Relaxed structures: amorphous In51Ga32Al17 oxide

A learned potential made each cell by melting and quenching, and DFT then relaxed it at 0 K.

A cell of the glass, with its volume free (Al7Ga13In20O60), relaxed in r2SCAN+rVV10:
100
Lattice="10.7719 0 0 0 10.7719 0 0 0 10.7719" pbc="T T T"
O 10.376 1.077 0.053
O 7.446 7.479 0.226
O 9.988 9.159 0.224
In 5.305 7.272 0.354
Al 3.222 4.425 0.516
O 10.456 6.229 0.493
In 9.149 4.602 0.579
O 2.164 2.891 0.793
O 2.138 8.221 0.769
O 7.812 2.994 1.03
O 4.68 5.448 0.998
In 3.853 1.494 1.235
O 2.355 0.02 1.373
In 9.232 7.572 1.403
Ga 10.243 10.628 1.368
O 5.366 8.735 1.848
O 10.244 3.202 1.878
In 6.946 10.068 1.85
O 8.622 0.632 2.045
O 2.346 5.174 2.039
O 5.61 0.839 2.338
O 8.658 5.728 2.406
Al 8.746 2.409 2.522
O 4.368 3.142 2.627
In 2.113 9.181 2.693
In 1.061 3.891 2.906
In 4.228 5.243 3.029
O 8.214 8.553 2.969
O 0.238 10.418 3.027
O 3.383 7.579 3.321
Ga 5.791 2.292 3.436
O 0.481 7.842 3.353
Al 5.061 8.038 3.408
O 5.896 6.484 3.563
Ga 7.711 6.664 3.6
O 7.474 3 3.764
O 9.749 2.17 4.157
O 1.775 2.267 4.213
Ga 0.393 0.99 4.279
O 3.209 10.535 4.427
In 1.778 6.696 4.612
O 0.595 4.873 4.749
In 9.929 8.834 4.661
O 5.509 9.078 4.72
O 3.303 5.112 4.881
Ga 3.321 1.456 5.064
O 5.077 2.102 5.178
Al 8.561 2.929 5.207
O 8.383 7.115 5.254
Al 3.972 9.402 5.592
O 2.625 8.314 5.706
O 0.088 10.696 5.743
O 8.444 9.81 5.798
O 7.921 1.62 6.223
In 1.25 3.455 6.202
O 0.296 7.626 6.179
In 6.923 8.474 6.22
O 8.778 4.285 6.286
In 4.486 5.173 6.536
O 5.55 6.892 6.536
Al 9.267 0.383 6.632
In 9.694 6.164 6.618
O 2.411 1.595 6.686
Ga 6.238 2.161 6.793
O 10.421 2.05 7.041
O 4.552 9.425 7.234
O 5.885 3.891 7.314
Ga 1.741 8.216 7.353
O 2.942 4.012 7.542
O 0.368 4.91 7.59
Ga 0.92 0.669 7.714
O 3.024 6.763 7.743
O 5.231 1.176 7.872
Ga 4.775 7.677 8.09
In 9.32 3.556 8.229
O 1.862 9.899 8.22
O 9.873 10.494 8.223
O 9.056 7.432 8.254
O 6.715 8.568 8.327
Ga 1.976 5.37 8.39
In 3.538 2.141 8.626
O 7.602 2.46 8.846
O 0.838 7.709 9.047
Ga 10.054 8.82 9.069
In 5.618 10.274 9.059
O 1.573 1.694 9.171
O 5.677 6.241 9.2
Ga 7.516 6.978 9.207
In 6.201 4.119 9.442
O 8.097 5.096 9.462
O 4.352 8.567 9.762
O 10.408 3.582 9.962
O 4.055 0.572 10.113
O 4.365 3.398 10.173
O 2.257 5.418 10.164
In 2.618 9.784 10.228
In 8.285 1.415 10.481
Al 0.755 2.392 10.576
O 7.055 10.563 10.568
Ga 1.264 6.879 10.74

A cell of the glass, with its volume free (Al6Ga13In21O60), relaxed in r2SCAN+rVV10:
100
Lattice="10.7673 0 0 0 10.7673 0 0 0 10.7673" pbc="T T T"
In 0.243 2.105 0.034
O 6.158 9.021 0.396
O 3.597 9.755 0.358
O 7.003 0.899 0.499
Ga 3.319 3.443 0.505
In 4.366 7.809 0.535
O 8.973 9.298 0.552
O 4.293 1.886 0.787
In 1.07 7.351 0.803
Ga 7.616 2.599 0.868
O 5.425 5.973 0.905
O 0.618 9.794 1.162
Al 2.264 10.485 1.184
O 9.42 2.365 1.271
O 8.881 4.793 1.743
O 2.791 7.341 1.788
In 7.365 10.012 1.924
O 3.383 4.305 2.208
O 10.267 7.502 2.288
Ga 5.114 1.73 2.402
O 6.487 3.008 2.352
O 1.151 2.686 2.459
Ga 10.138 3.559 2.628
Ga 10.252 9.393 2.565
O 5.568 10.744 2.798
O 2.428 0.044 2.892
In 5.172 5.271 2.856
In 8.492 6.472 2.876
O 9.051 10.697 2.99
O 0.441 5.03 3.13
O 7.533 8.303 3.297
Al 2.039 4.365 3.426
Al 1.945 1.607 3.623
O 3.825 1.899 3.72
O 4.992 7.247 3.841
O 7.033 5.391 3.898
O 9.357 2.912 4.186
In 0.566 6.898 4.195
O 0.353 9.018 4.153
In 7.297 3.285 4.346
In 4.136 10.487 4.343
O 2.416 5.93 4.39
Al 6.373 8.094 4.59
In 9.226 0.827 4.848
O 5.19 4.013 4.753
O 0.791 0.967 4.934
O 2.133 3.176 4.878
O 9.408 6.403 4.915
Ga 3.509 7.262 4.939
O 7.203 1.372 5.197
O 2.93 8.997 5.268
Ga 3.948 2.801 5.508
O 5.655 9.439 5.5
Ga 1.181 9.509 5.717
O 4.259 1.03 6.093
O 6.993 7.328 6.116
Ga 0.706 2.404 6.173
In 6.072 5.308 6.231
Ga 9.448 5.132 6.28
O 9.119 10.001 6.255
O 7.857 4.14 6.446
O 0.557 7.803 6.38
O 4.306 6.63 6.492
In 9.045 7.976 6.48
In 6.195 0.37 6.735
O 0.053 4.052 6.689
O 9.726 1.554 6.997
O 4.359 3.728 7.171
O 0.982 10.356 7.355
In 5.41 8.008 7.642
O 9.4 6.302 7.739
O 1.712 2.379 7.763
Al 9.983 10.658 7.764
In 8.445 2.848 8.078
O 1.813 5.529 8.101
O 6.614 1.923 8.171
O 5.986 5.803 8.328
In 3.796 5.54 8.371
In 0.532 7.166 8.396
O 6.389 9.658 8.378
Ga 4.935 2.661 8.564
Ga 1 3.954 8.554
O 9.427 9.07 8.633
In 2.21 0.572 8.695
O 4.238 0.959 8.838
O 4.071 7.484 9.22
O 10.037 3.516 9.304
O 10.313 0.505 9.479
O 1.006 8.62 9.791
In 7.715 8.572 9.808
O 4.542 4.032 9.857
Ga 6.272 5.33 10.141
O 7.445 3.802 10.174
O 0.203 6.092 10.244
O 7.724 6.574 10.303
Al 10.403 9.676 10.306
O 1.724 3.61 10.359
In 5.221 0.116 10.474
In 9.215 5.16 10.47
O 1.907 0.925 10.71

A cell of the glass, with its volume free (Al7Ga13In20O60), relaxed in r2SCAN+rVV10:
100
Lattice="10.644 0 0 0 10.644 0 0 0 10.644" pbc="T T T"
In 8.3 10.167 0.133
O 1.231 8.768 0.175
O 4.117 9.229 0.319
O 8.981 1.529 0.379
O 4.957 1.718 0.418
O 1.449 1.286 0.451
O 3.595 6.472 0.716
O 7.09 8.238 0.674
O 2.126 4.042 0.781
O 9.997 4.021 0.882
Al 0.748 5.199 1.108
O 10.385 6.759 1.428
O 5.23 4.35 1.51
O 7.754 5.369 1.492
Al 3.64 8.031 1.538
O 9.6 9.433 1.671
O 7.034 10.562 1.948
Ga 5.911 1.391 1.978
Ga 9.129 2.704 1.986
Ga 0.706 8.864 1.992
Al 6.505 8.87 2.177
Ga 1.315 1.382 2.28
O 7.25 2.701 2.403
In 3.317 4.347 2.384
O 2.164 7.79 2.447
Al 6.695 4.392 2.508
In 8.713 6.856 2.617
O 4.9 8.504 2.733
O 1.722 10.321 2.76
O 1.306 5.287 2.923
O 10.234 1.547 2.996
O 2.509 2.51 3.172
O 7.587 8.358 3.46
In 8.869 10.074 3.529
O 5.046 0.891 3.586
O 9.309 3.931 3.753
O 3.766 5.75 3.793
Al 2.361 6.823 3.87
O 6.792 5.269 4.081
O 10.498 8.759 4.096
O 5.07 3.315 4.329
Ga 0.233 4.967 4.417
Ga 3.65 2.051 4.554
O 9.411 6.263 4.622
In 4.662 9.538 4.593
O 2.958 8.366 4.789
In 1.493 9.961 4.809
O 8.26 0.814 4.875
Ga 5.085 5.212 4.968
In 9.755 2.268 5.126
Al 8.192 4.977 5.213
In 6.415 1.779 5.285
O 1.324 6.434 5.262
O 3.19 0.436 5.465
Ga 10.388 7.61 5.719
O 0.436 0.839 5.932
O 7.901 3.296 5.914
O 4.761 6.952 5.943
O 5.973 10.362 5.898
O 0.138 3.955 5.988
O 3.06 2.965 6.205
O 8.898 8.653 6.576
O 1.077 8.83 6.606
O 5.37 4.477 6.709
In 2.763 7.442 6.716
O 7.894 5.876 6.775
In 2.124 1.411 7.199
In 7.291 10.106 7.43
Ga 3.775 4.045 7.5
In 5.974 6.324 7.455
O 10.359 6.729 7.504
In 10.231 10.074 7.488
O 6.131 1.798 7.655
Al 8.608 7.214 7.831
O 8.812 0.988 7.937
In 0.53 4.813 7.945
O 2.683 5.551 7.866
In 7.807 2.976 8.001
O 6.904 8.071 8.116
O 1.514 2.979 8.628
O 0.998 0.327 8.671
O 3.192 8.1 8.674
O 3.583 0.869 8.833
O 9.54 3.75 8.887
O 4.321 3.618 9.234
O 9.284 9.118 9.202
Ga 5.373 1.224 9.269
O 5.164 6.245 9.385
O 8.687 6.42 9.502
O 6.487 10.368 9.451
Ga 2.921 6.455 9.641
In 10.501 1.948 9.669
In 2.515 9.901 9.738
O 7.066 3.952 9.777
In 5.663 8.33 9.835
O 1.079 5.898 9.983
In 10.371 7.558 10.071
In 2.907 2.518 10.279
Ga 5.454 4.653 10.332
Ga 8.602 4.822 10.421

A cell of the glass, with its volume free (Al7Ga13In20O60), relaxed in r2SCAN+rVV10:
100
Lattice="10.8103 0 0 0 10.8103 0 0 0 10.8103" pbc="T T T"
In 4.688 10.423 0.039
O 1.277 9.208 0.079
In 8.105 9.737 0.099
O 8.634 3.191 0.198
O 3.426 4.256 0.238
Ga 9.693 1.752 0.334
In 4.688 2.661 0.412
O 3.001 1.127 0.542
O 3.851 8.616 0.79
In 7.231 4.507 1.17
O 10.674 7.107 1.349
In 5.6 7.581 1.283
O 7.53 8.283 1.523
O 8.312 0.653 1.647
Ga 0.753 5.497 1.577
Al 0.57 8.693 1.585
O 10.794 1.463 1.806
Al 3.731 4.929 1.828
O 5.366 5.575 1.874
O 5.707 10.6 1.853
O 2.492 6.174 1.978
O 5.987 2.66 2.116
O 9.971 9.581 2.065
Al 6.79 1.077 2.432
In 1.964 1.52 2.395
O 3.242 3.629 2.942
O 8.332 4.772 2.89
Al 9.641 0.483 3.004
O 0.453 4.434 3.03
Ga 8.583 8.629 2.951
O 1.585 8.662 3.091
Ga 3.038 7.484 3.195
O 4.763 8.131 3.257
O 3.524 0.969 3.595
Ga 9.702 3.673 3.764
In 4.847 10.157 3.802
O 8.946 1.991 3.86
O 0.364 0.364 3.991
In 4.811 2.6 4.114
O 8.55 10.081 4.124
O 6.327 0.848 4.177
O 8.432 7.383 4.306
Ga 7.795 5.642 4.439
In 2.053 4.605 4.614
Ga 0.919 9.518 4.617
O 3.153 6.437 4.688
O 6.125 5.85 5.097
O 6.402 3.145 5.331
O 0.551 3.175 5.312
O 9.033 4.546 5.359
O 2.119 10.459 5.625
In 7.828 1.646 5.703
O 3.479 3.407 5.674
O 4.808 9.298 5.734
In 4.803 7.266 5.781
In 8.425 8.791 5.87
O 10.542 8.779 5.854
In 0.853 1.253 5.988
O 0.954 5.642 6.115
Ga 10.465 4.412 6.526
O 9.764 1.572 6.745
In 5.833 4.506 6.732
In 3.457 10.157 7.147
O 8.038 10.474 7.111
O 6.838 8.066 7.236
O 2.379 8.288 7.158
Ga 3.089 2.983 7.423
O 4.31 5.892 7.409
O 5.324 0.355 7.523
Ga 0.587 8.654 7.513
O 2.349 1.318 7.705
In 2.141 6.248 7.727
O 7.394 2.317 7.881
O 7.285 5.442 7.894
Ga 6.487 9.758 7.949
Ga 9.448 0.429 8.136
O 4.768 3.184 8.135
O 0.302 10.339 8.227
O 10.089 4.133 8.299
Al 5.819 1.793 8.428
O 2.031 4.138 8.393
O 0.245 7.103 8.412
Ga 7.288 6.984 9.023
In 8.083 3.932 9.116
O 3.245 9.859 9.278
Al 0.633 3.78 9.414
O 8.682 8.246 9.466
In 4.515 5.43 9.58
In 1.635 0.442 9.706
O 2.822 6.761 9.678
O 6.357 9.639 9.772
O 9.093 0.457 9.917
O 0.425 2.12 9.958
O 5.733 7.042 10.032
O 5.604 1.31 10.076
In 10.028 6.729 10.14
Al 2.75 8.387 10.248
O 6.067 4.061 10.26
O 8.213 5.764 10.389
O 0.414 4.948 10.69

A cell of the glass, with its volume free (Al7Ga13In20O60), relaxed in r2SCAN+rVV10:
100
Lattice="10.8498 0 0 0 10.8498 0 0 0 10.8498" pbc="T T T"
O 5.068 4.642 0.007
O 9.815 0.306 0.237
Ga 6.701 5.596 0.462
O 0.593 2.748 0.558
O 6.912 9.793 0.783
O 1.61 10.317 0.808
O 6.019 7.276 0.914
O 3.058 2.424 1.024
In 0.098 4.593 1.347
Ga 8.192 2.731 1.376
O 8.454 6.312 1.354
In 3.608 0.207 1.473
O 0.908 6.457 1.478
Al 2.733 6.696 1.497
O 5.401 1.38 1.584
O 9.856 8.692 1.564
In 4.871 3.41 1.737
O 6.957 4.116 1.66
Ga 10.805 10.432 1.706
In 7.711 8.165 2.043
O 3.742 5.516 2.282
Ga 1.638 2.279 2.389
O 9.446 3.761 2.447
O 2.559 8.125 2.47
O 8.204 1.44 2.65
In 6.549 0.218 2.895
O 0.166 1.232 2.954
O 1.414 3.984 3.035
In 0.331 7.708 3.121
O 4.65 10.002 3.179
O 2.653 0.958 3.287
In 8.191 5.209 3.347
O 0.265 9.705 3.522
O 6.567 6.381 3.668
Al 3.639 8.68 3.67
O 7.375 9.271 3.726
O 5.181 3.847 3.782
Ga 4.746 5.744 3.819
In 9.61 2.261 4.094
O 9.491 6.794 4.158
Ga 1.327 0.101 4.351
O 4.477 7.476 4.574
O 5.87 1.337 4.685
O 1.263 6.821 4.843
O 8.3 3.881 5.018
In 1.469 4.714 5.017
O 2.711 9.536 4.99
In 6.532 7.879 5.171
In 4.402 0.092 5.332
Ga 4.336 3.238 5.288
O 3.642 5.057 5.397
O 10.811 3.388 5.474
O 8.671 1.188 5.691
O 3.135 1.941 5.69
Ga 9.847 7.268 5.928
In 7.066 2.457 5.96
Ga 1.965 8.116 6.035
O 0.854 0.416 6.134
O 6.039 9.636 6.262
O 8.355 8.304 6.494
O 0.204 8.591 6.506
Ga 9.516 4.068 6.632
In 8.173 10.378 6.71
O 5.413 3.341 6.8
O 6.539 6.318 6.755
Al 3.394 5.835 7.022
O 1.846 4.995 7.147
O 9.844 5.869 7.148
O 3.104 7.522 7.257
Al 0.292 10.111 7.396
O 4.239 0.144 7.485
In 2.438 1.12 7.491
O 7.833 3.737 7.655
Ga 6.176 4.779 7.746
Al 5.545 9.975 7.97
O 9.757 10.81 8.232
In 7.467 7.35 8.287
O 7.019 0.019 8.445
O 10.261 3.47 8.376
O 4.462 5.39 8.352
O 1.696 10.107 8.398
In 0.653 5.49 8.711
O 5.765 8.504 8.937
O 1.699 1.965 9.157
Ga 8.717 4.143 9.351
O 7.287 5.464 9.462
O 0.741 7.49 9.511
In 10.457 1.675 9.627
O 8.607 8.29 9.666
Al 3.831 5.509 9.997
In 2.208 8.944 10.039
O 2.278 4.641 10.081
In 8.247 10.314 10.058
O 10.053 5.228 10.288
O 8.544 2.641 10.431
Al 2.106 2.961 10.498
O 3.335 7.062 10.712
O 4.064 9.825 10.672
In 10.004 7.304 10.845
Ga 5.519 8.733 10.784
